Relaxed structures from a DFT study of TiCl4 adsorbed on bare Ni(111)

They can include metastable forms and reference structures, such as a clean host or a free molecule. Learned potentials proposed many of the starting structures, and made any amorphous part.

A slab (Cl4Ni64Ti, net moment 49.2 μB), relaxed in r2SCAN+rVV10 with the first 32 atoms held:
69
Lattice="9.8011 0 0 -4.9006 8.488 0 0 0 27" pbc="T T F"
Ni 0 1.415 5
Ni 2.45 1.415 5
Ni 4.901 1.415 5
Ni 7.351 1.415 5
Ni -1.225 3.537 5
Ni 1.225 3.537 5
Ni 3.675 3.537 5
Ni 6.126 3.537 5
Ni -2.45 5.659 5
Ni 0 5.659 5
Ni 2.45 5.659 5
Ni 4.901 5.659 5
Ni -3.675 7.781 5
Ni -1.225 7.781 5
Ni 1.225 7.781 5
Ni 3.675 7.781 5
Ni 1.225 0.707 7.001
Ni 3.675 0.707 7.001
Ni 6.126 0.707 7.001
Ni 8.576 0.707 7.001
Ni 0 2.829 7.001
Ni 2.45 2.829 7.001
Ni 4.901 2.829 7.001
Ni 7.351 2.829 7.001
Ni -1.225 4.951 7.001
Ni 1.225 4.951 7.001
Ni 3.675 4.951 7.001
Ni 6.126 4.951 7.001
Ni -2.45 7.073 7.001
Ni 0 7.073 7.001
Ni 2.45 7.073 7.001
Ni 4.901 7.073 7.001
Ni 2.439 0.007 8.978
Ni 4.925 0 8.95
Ni -1.212 2.115 8.995
Ni 1.252 2.116 9.012
Ni 3.695 2.094 9.042
Ni 6.133 2.117 8.98
Ni 2.459 4.236 8.986
Ni 4.909 4.235 8.981
Ni -2.437 4.252 9.009
Ni 0.021 4.25 9.012
Ni -1.213 6.332 8.976
Ni -3.659 6.363 8.985
Ni 1.224 6.375 9.042
Ni 3.682 6.358 8.983
Ni -4.875 8.476 9.008
Ni 2.461 8.476 8.979
Ni -1.206 7.768 10.805
Ni 0.009 1.411 10.979
Ni 4.934 1.417 11.02
Ni 7.408 1.424 10.955
Ni -1.204 3.51 10.977
Ni 1.248 3.526 10.974
Ni 3.694 3.537 10.976
Ni 6.143 3.529 10.951
Ni -2.457 5.626 11.025
Ni 2.478 5.639 10.979
Ni 4.881 5.625 10.955
Ni -3.69 7.76 11.024
Ni 1.267 7.773 11.019
Ni 3.697 7.765 10.954
Ni 2.461 1.415 11.123
Ni 0.028 5.635 11.123
Ti -1.186 7.785 12.904
Cl 5.822 0.513 13.094
Cl -3.282 6.572 13.109
Cl 2.563 1.282 13.467
Cl -0.041 5.794 13.466

A slab (Cl4Ni64Ti, net moment 49.4 μB), relaxed in r2SCAN+rVV10 with the first 32 atoms held:
69
Lattice="9.8011 0 0 -4.9006 8.488 0 0 0 27" pbc="T T F"
Ni 0 1.415 5
Ni 2.45 1.415 5
Ni 4.901 1.415 5
Ni 7.351 1.415 5
Ni -1.225 3.537 5
Ni 1.225 3.537 5
Ni 3.675 3.537 5
Ni 6.126 3.537 5
Ni -2.45 5.659 5
Ni 0 5.659 5
Ni 2.45 5.659 5
Ni 4.901 5.659 5
Ni -3.675 7.781 5
Ni -1.225 7.781 5
Ni 1.225 7.781 5
Ni 3.675 7.781 5
Ni 1.225 0.707 7.001
Ni 3.675 0.707 7.001
Ni 6.126 0.707 7.001
Ni 8.576 0.707 7.001
Ni 0 2.829 7.001
Ni 2.45 2.829 7.001
Ni 4.901 2.829 7.001
Ni 7.351 2.829 7.001
Ni -1.225 4.951 7.001
Ni 1.225 4.951 7.001
Ni 3.675 4.951 7.001
Ni 6.126 4.951 7.001
Ni -2.45 7.073 7.001
Ni 0 7.073 7.001
Ni 2.45 7.073 7.001
Ni 4.901 7.073 7.001
Ni -1.208 2.129 9.004
Ni 1.239 2.097 8.962
Ni 3.673 2.109 9.014
Ni 6.137 2.113 8.983
Ni -2.424 4.234 9.011
Ni 2.474 4.247 8.964
Ni 4.912 4.233 8.981
Ni -0.007 4.268 8.995
Ni -3.66 6.359 8.982
Ni -1.208 6.364 8.986
Ni 1.243 6.35 9.022
Ni 3.674 6.352 9.008
Ni -4.892 8.481 8.973
Ni -2.424 8.484 9.032
Ni 0.009 8.474 8.988
Ni 2.446 8.467 9.015
Ni 1.246 3.517 10.841
Ni 0.006 1.378 10.946
Ni 4.933 1.437 10.959
Ni 7.368 1.403 10.97
Ni 3.726 3.521 10.958
Ni 6.146 3.521 10.972
Ni -2.468 5.639 10.959
Ni 0.013 5.627 11.014
Ni 4.941 5.648 10.966
Ni -3.681 7.753 10.962
Ni -1.249 7.79 10.996
Ni 1.279 7.795 11.022
Ni 3.706 7.775 10.968
Ni 2.46 1.403 11.12
Ni -1.209 3.516 11.121
Ni 2.515 5.624 11.096
Cl -0.053 7.132 12.787
Ti 1.272 3.456 12.951
Cl 2.276 1.484 13.524
Cl -0.941 3.475 13.547
Cl 2.663 5.174 13.527

A slab (Cl4Ni64Ti, net moment 38.9 μB), relaxed in rev-vdW-DF2 with the first 32 atoms held:
69
Lattice="9.8913 0 0 -4.9457 8.5661 0 0 0 27.2484" pbc="T T F"
Ni 0 1.428 5.046
Ni 2.472 1.428 5.046
Ni 4.946 1.428 5.046
Ni 7.419 1.428 5.046
Ni -1.236 3.57 5.046
Ni 1.236 3.57 5.046
Ni 3.709 3.57 5.046
Ni 6.182 3.57 5.046
Ni -2.473 5.711 5.046
Ni 0 5.711 5.046
Ni 2.473 5.711 5.046
Ni 4.946 5.711 5.046
Ni -3.709 7.853 5.046
Ni -1.236 7.853 5.046
Ni 1.236 7.853 5.046
Ni 3.709 7.853 5.046
Ni 1.236 0.714 7.065
Ni 3.709 0.714 7.065
Ni 6.182 0.714 7.065
Ni 8.655 0.714 7.065
Ni 0 2.855 7.065
Ni 2.472 2.855 7.065
Ni 4.946 2.855 7.065
Ni 7.419 2.855 7.065
Ni -1.236 4.997 7.065
Ni 1.236 4.997 7.065
Ni 3.709 4.997 7.065
Ni 6.182 4.997 7.065
Ni -2.473 7.138 7.065
Ni 0 7.138 7.065
Ni 2.473 7.138 7.065
Ni 4.946 7.138 7.065
Ni -1.23 6.397 9.037
Ni 2.45 0.013 9.058
Ni 4.982 0.013 9.058
Ni -1.23 2.133 9.071
Ni 1.251 2.132 9.09
Ni 3.715 2.132 9.079
Ni 6.179 2.132 9.09
Ni -2.468 4.282 9.072
Ni 0.008 4.282 9.072
Ni 2.478 4.285 9.067
Ni 4.954 4.285 9.067
Ni -3.68 6.429 9.13
Ni 1.223 6.428 9.128
Ni 3.717 6.422 9.07
Ni -4.932 8.549 9.099
Ni 2.471 8.549 9.101
Ni -1.226 7.846 10.892
Ni 1.247 3.571 11.05
Ni -0.002 1.428 11.065
Ni 7.437 1.428 11.066
Ni 2.471 1.455 11.131
Ni 4.966 1.454 11.134
Ni -1.227 3.521 11.055
Ni 3.718 3.603 11.053
Ni 6.189 3.571 11.05
Ni -2.471 5.687 11.135
Ni 0.018 5.686 11.131
Ni 2.496 5.701 11.069
Ni 4.943 5.701 11.069
Ni 3.718 7.842 11.069
Ni -3.723 7.853 11.22
Ni 1.268 7.85 11.222
Ti -1.23 7.841 13.001
Cl 3.719 1.696 13.188
Cl -1.232 5.411 13.178
Cl -3.533 7.848 13.541
Cl 1.074 7.838 13.543

A slab (Cl4Ni64Ti, net moment 39.4 μB), relaxed in vdW-DF2 with the first 32 atoms held:
69
Lattice="10.2343 0 0 -5.1172 8.8632 0 0 0 28.1934" pbc="T T F"
Ni 0 1.478 5.221
Ni 2.558 1.478 5.221
Ni 5.118 1.478 5.221
Ni 7.676 1.478 5.221
Ni -1.279 3.693 5.221
Ni 1.279 3.693 5.221
Ni 3.837 3.693 5.221
Ni 6.397 3.693 5.221
Ni -2.558 5.909 5.221
Ni 0 5.909 5.221
Ni 2.558 5.909 5.221
Ni 5.118 5.909 5.221
Ni -3.837 8.125 5.221
Ni -1.279 8.125 5.221
Ni 1.279 8.125 5.221
Ni 3.837 8.125 5.221
Ni 1.279 0.738 7.31
Ni 3.837 0.738 7.31
Ni 6.397 0.738 7.31
Ni 8.955 0.738 7.31
Ni 0 2.954 7.31
Ni 2.558 2.954 7.31
Ni 5.118 2.954 7.31
Ni 7.676 2.954 7.31
Ni -1.279 5.17 7.31
Ni 1.279 5.17 7.31
Ni 3.837 5.17 7.31
Ni 6.397 5.17 7.31
Ni -2.558 7.386 7.31
Ni 0 7.386 7.31
Ni 2.558 7.386 7.31
Ni 5.118 7.386 7.31
Ni 2.551 -0.001 9.37
Ni 5.142 0.011 9.412
Ni 1.28 2.21 9.369
Ni 3.849 2.205 9.395
Ni 6.38 2.207 9.421
Ni 8.945 2.207 9.376
Ni -2.563 4.446 9.406
Ni -0.002 4.431 9.37
Ni 2.561 4.43 9.375
Ni 5.126 4.437 9.379
Ni -1.282 6.638 9.37
Ni 3.85 6.648 9.38
Ni 1.278 6.657 9.395
Ni -5.105 8.847 9.406
Ni 2.545 8.848 9.422
Ni -3.808 6.662 9.478
Ni -0.026 1.497 11.432
Ni 2.531 1.512 11.408
Ni -1.272 3.658 11.433
Ni 1.28 3.692 11.429
Ni 3.83 3.72 11.433
Ni 6.394 3.698 11.441
Ni 0.019 5.866 11.408
Ni 2.581 5.886 11.432
Ni -1.283 8.12 11.368
Ni 3.841 8.118 11.443
Ni 7.683 1.48 11.451
Ni 5.107 5.901 11.458
Ni 5.11 1.516 11.595
Ni -2.545 5.868 11.606
Ni 1.311 8.095 11.596
Ni -3.865 8.155 11.605
Ti -1.269 8.125 13.577
Cl 4.491 1.572 13.971
Cl -1.911 5.816 13.978
Cl 1.052 7.554 13.984
Cl -3.591 8.702 13.986

A slab (Cl4Ni64Ti, net moment 38.8 μB), relaxed in rev-vdW-DF2 with the first 32 atoms held:
69
Lattice="9.8913 0 0 -4.9457 8.5661 0 0 0 27.2484" pbc="T T F"
Ni 0 1.428 5.046
Ni 2.472 1.428 5.046
Ni 4.946 1.428 5.046
Ni 7.419 1.428 5.046
Ni -1.236 3.57 5.046
Ni 1.236 3.57 5.046
Ni 3.709 3.57 5.046
Ni 6.182 3.57 5.046
Ni -2.473 5.711 5.046
Ni 0 5.711 5.046
Ni 2.473 5.711 5.046
Ni 4.946 5.711 5.046
Ni -3.709 7.853 5.046
Ni -1.236 7.853 5.046
Ni 1.236 7.853 5.046
Ni 3.709 7.853 5.046
Ni 1.236 0.714 7.065
Ni 3.709 0.714 7.065
Ni 6.182 0.714 7.065
Ni 8.655 0.714 7.065
Ni 0 2.855 7.065
Ni 2.472 2.855 7.065
Ni 4.946 2.855 7.065
Ni 7.419 2.855 7.065
Ni -1.236 4.997 7.065
Ni 1.236 4.997 7.065
Ni 3.709 4.997 7.065
Ni 6.182 4.997 7.065
Ni -2.473 7.138 7.065
Ni 0 7.138 7.065
Ni 2.473 7.138 7.065
Ni 4.946 7.138 7.065
Ni 2.495 4.292 9.046
Ni 2.488 0.003 9.118
Ni 1.247 2.114 9.05
Ni 3.698 2.128 9.097
Ni 6.186 2.135 9.067
Ni -1.228 2.153 9.09
Ni -2.452 4.272 9.101
Ni -0.019 4.305 9.072
Ni 4.958 4.277 9.065
Ni -3.701 6.422 9.066
Ni -1.23 6.429 9.074
Ni 1.251 6.413 9.113
Ni 3.706 6.413 9.096
Ni 0.006 8.555 9.079
Ni 2.464 8.554 9.095
Ni 4.945 8.559 9.059
Ni 1.246 3.563 10.929
Ni -0.002 1.402 11.05
Ni 7.429 1.428 11.062
Ni 4.967 1.452 11.051
Ni 3.742 3.563 11.053
Ni 6.188 3.559 11.069
Ni -2.498 5.698 11.053
Ni 0.001 5.677 11.106
Ni 4.972 5.702 11.065
Ni -3.732 7.837 11.058
Ni -1.275 7.867 11.098
Ni 1.287 7.878 11.129
Ni 3.728 7.852 11.066
Ni 2.465 1.433 11.233
Ni -1.237 3.548 11.219
Ni 2.529 5.683 11.188
Cl -0.045 7.191 12.851
Ti 1.34 3.396 13.049
Cl 2.369 1.433 13.61
Cl -0.874 3.481 13.632
Cl 2.658 5.165 13.634

A slab (Cl4Ni64Ti, net moment 39.3 μB), relaxed in vdW-DF2 with the first 32 atoms held:
69
Lattice="10.2343 0 0 -5.1172 8.8632 0 0 0 28.1934" pbc="T T F"
Ni 0 1.478 5.221
Ni 2.558 1.478 5.221
Ni 5.118 1.478 5.221
Ni 7.676 1.478 5.221
Ni -1.279 3.693 5.221
Ni 1.279 3.693 5.221
Ni 3.837 3.693 5.221
Ni 6.397 3.693 5.221
Ni -2.558 5.909 5.221
Ni 0 5.909 5.221
Ni 2.558 5.909 5.221
Ni 5.118 5.909 5.221
Ni -3.837 8.125 5.221
Ni -1.279 8.125 5.221
Ni 1.279 8.125 5.221
Ni 3.837 8.125 5.221
Ni 1.279 0.738 7.31
Ni 3.837 0.738 7.31
Ni 6.397 0.738 7.31
Ni 8.955 0.738 7.31
Ni 0 2.954 7.31
Ni 2.558 2.954 7.31
Ni 5.118 2.954 7.31
Ni 7.676 2.954 7.31
Ni -1.279 5.17 7.31
Ni 1.279 5.17 7.31
Ni 3.837 5.17 7.31
Ni 6.397 5.17 7.31
Ni -2.558 7.386 7.31
Ni 0 7.386 7.31
Ni 2.558 7.386 7.31
Ni 5.118 7.386 7.31
Ni 0.002 0.001 9.373
Ni 2.576 0.003 9.443
Ni -1.273 2.217 9.378
Ni 1.291 2.209 9.402
Ni 3.823 2.203 9.407
Ni 6.397 2.212 9.377
Ni -2.547 4.426 9.387
Ni 2.555 4.427 9.379
Ni 5.118 4.427 9.379
Ni 0.002 4.453 9.411
Ni -3.833 6.649 9.377
Ni -1.273 6.65 9.392
Ni 1.279 6.645 9.406
Ni 3.834 6.642 9.388
Ni 2.541 8.847 9.418
Ni -0.001 8.854 9.395
Ni -0.016 1.463 11.435
Ni 5.139 1.518 11.421
Ni 7.688 1.49 11.447
Ni 3.857 3.701 11.437
Ni -2.599 5.884 11.428
Ni 5.126 5.903 11.45
Ni -3.869 8.106 11.439
Ni 3.857 8.126 11.448
Ni -1.292 3.676 11.476
Ni 1.278 3.695 11.491
Ni 6.398 3.689 11.451
Ni -0.004 5.852 11.504
Ni 2.608 5.892 11.458
Ni -1.328 8.135 11.489
Ni 1.343 8.159 11.519
Ni 2.554 1.472 11.608
Cl -0.017 7.42 13.33
Ti 1.488 3.417 13.725
Cl 2.548 1.406 14.14
Cl -0.582 3.409 14.624
Cl 2.738 5.101 14.565
